Relaxed crystal structures

Li2Ni23O24 (P2/m), relaxed in r2SCAN+U:
{"group": "P2/m", "cell": {"a": 5.947, "b": 8.88, "c": 8.412, "beta": 89.47}, "sites": [["Li", "2m", 0.1216, 0, 0.0682], ["Ni", "1d", 0.5, 0, 0], ["Ni", "1c", 0, 0, 0.5], ["Ni", "1g", 0.5, 0, 0.5], ["Ni", "2i", 0, 0.3314, 0], ["Ni", "2j", 0.5, 0.3348, 0], ["Ni", "2k", 0, 0.3336, 0.5], ["Ni", "2l", 0.5, 0.335, 0.5], ["Ni", "4o", 0.2547, 0.1722, 0.2568], ["Ni", "4o", 0.7527, 0.166, 0.2479], ["Ni", "2n", 0.2508, 0.5, 0.2492], ["Ni", "2n", 0.7519, 0.5, 0.25], ["O", "4o", 0.257, 0.1706, 0.0021], ["O", "2n", 0.2477, 0.5, 0], ["O", "4o", 0.2526, 0.1683, 0.5023], ["O", "2n", 0.2486, 0.5, 0.4996], ["O", "2m", 0.0029, 0, 0.2613], ["O", "2m", 0.4989, 0, 0.2496], ["O", "4o", 0.0012, 0.3333, 0.2504], ["O", "4o", 0.5026, 0.3347, 0.2512]]}

Li2Ni23O24 (P2/m), relaxed in r2SCANh:
{"group": "P2/m", "cell": {"a": 5.916, "b": 8.837, "c": 8.369, "beta": 89.43}, "sites": [["Li", "2m", 0.1213, 0, 0.068], ["Ni", "1d", 0.5, 0, 0], ["Ni", "1c", 0, 0, 0.5], ["Ni", "1g", 0.5, 0, 0.5], ["Ni", "2i", 0, 0.3315, 0], ["Ni", "2j", 0.5, 0.335, 0], ["Ni", "2k", 0, 0.3336, 0.5], ["Ni", "2l", 0.5, 0.3349, 0.5], ["Ni", "4o", 0.2546, 0.1721, 0.2566], ["Ni", "4o", 0.7527, 0.166, 0.2479], ["Ni", "2n", 0.2508, 0.5, 0.2493], ["Ni", "2n", 0.752, 0.5, 0.25], ["O", "4o", 0.2572, 0.1708, 0.0021], ["O", "2n", 0.2476, 0.5, 0], ["O", "4o", 0.2526, 0.1683, 0.5023], ["O", "2n", 0.2486, 0.5, 0.4996], ["O", "2m", 0.0028, 0, 0.2614], ["O", "2m", 0.4989, 0, 0.2495], ["O", "4o", 0.0013, 0.3333, 0.2504], ["O", "4o", 0.5026, 0.3347, 0.2512]]}

Li2Ni23O24 (P2/m), relaxed in r2SCAN:
{"group": "P2/m", "cell": {"a": 5.919, "b": 8.841, "c": 8.374, "beta": 89.37}, "sites": [["Li", "2m", 0.122, 0, 0.0686], ["Ni", "1d", 0.5, 0, 0], ["Ni", "1c", 0, 0, 0.5], ["Ni", "1g", 0.5, 0, 0.5], ["Ni", "2i", 0, 0.3315, 0], ["Ni", "2j", 0.5, 0.3352, 0], ["Ni", "2k", 0, 0.3336, 0.5], ["Ni", "2l", 0.5, 0.3351, 0.5], ["Ni", "4o", 0.2547, 0.1722, 0.2568], ["Ni", "4o", 0.7526, 0.1661, 0.2479], ["Ni", "2n", 0.2509, 0.5, 0.2493], ["Ni", "2n", 0.7521, 0.5, 0.25], ["O", "4o", 0.2574, 0.1712, 0.0019], ["O", "2n", 0.2474, 0.5, 0], ["O", "4o", 0.253, 0.1685, 0.5024], ["O", "2n", 0.2484, 0.5, 0.4997], ["O", "2m", 0.0021, 0, 0.2622], ["O", "2m", 0.4988, 0, 0.2496], ["O", "4o", 0.0013, 0.3333, 0.2504], ["O", "4o", 0.5027, 0.3348, 0.2513]]}

Li2Ni23O24 (R-3m), relaxed in r2SCAN+U:
{"group": "R-3m", "cell": {"a": 2.97, "c": 174.164}, "sites": [["Li", "6c", 0, 0, 0.8375], ["Ni", "3a", 0, 0, 0], ["Ni", "6c", 0, 0, 0.6805], ["Ni", "6c", 0, 0, 0.3609], ["Ni", "6c", 0, 0, 0.0414], ["Ni", "6c", 0, 0, 0.7219], ["Ni", "6c", 0, 0, 0.4023], ["Ni", "6c", 0, 0, 0.0828], ["Ni", "6c", 0, 0, 0.7633], ["Ni", "6c", 0, 0, 0.4437], ["Ni", "6c", 0, 0, 0.1242], ["Ni", "6c", 0, 0, 0.8046], ["Ni", "6c", 0, 0, 0.4851], ["O", "6c", 0, 0, 0.3402], ["O", "6c", 0, 0, 0.0207], ["O", "6c", 0, 0, 0.7012], ["O", "6c", 0, 0, 0.3816], ["O", "6c", 0, 0, 0.0621], ["O", "6c", 0, 0, 0.7426], ["O", "6c", 0, 0, 0.423], ["O", "6c", 0, 0, 0.1035], ["O", "6c", 0, 0, 0.784], ["O", "6c", 0, 0, 0.4644], ["O", "6c", 0, 0, 0.1449], ["O", "6c", 0, 0, 0.8255]]}

Li2Ni23O24 (P2/m), relaxed in r2SCAN+U:
{"group": "P2/m", "cell": {"a": 8.924, "b": 5.927, "c": 8.401, "beta": 89.69}, "sites": [["Li", "2m", 0.0845, 0, 0.0653], ["Ni", "1b", 0, 0.5, 0], ["Ni", "1c", 0, 0, 0.5], ["Ni", "1f", 0, 0.5, 0.5], ["Ni", "2m", 0.3391, 0, -0.001], ["Ni", "2n", 0.3348, 0.5, 0.0013], ["Ni", "2m", 0.3331, 0, 0.5015], ["Ni", "2n", 0.3344, 0.5, 0.5034], ["Ni", "4o", 0.1701, 0.2566, 0.2567], ["Ni", "4o", 0.835, 0.2488, 0.2468], ["Ni", "4o", 0.5011, 0.2503, 0.2508], ["O", "4o", 0.173, 0.2567, 0.0029], ["O", "2j", 0.5, 0.2498, 0], ["O", "4o", 0.168, 0.2521, 0.5031], ["O", "2l", 0.5, 0.2484, 0.5], ["O", "2m", 0.0028, 0, 0.2594], ["O", "2n", 0.0012, 0.5, 0.2503], ["O", "2m", 0.3332, 0, 0.2506], ["O", "2m", 0.667, 0, 0.2491], ["O", "2n", 0.3364, 0.5, 0.2541], ["O", "2n", 0.6672, 0.5, 0.2493]]}
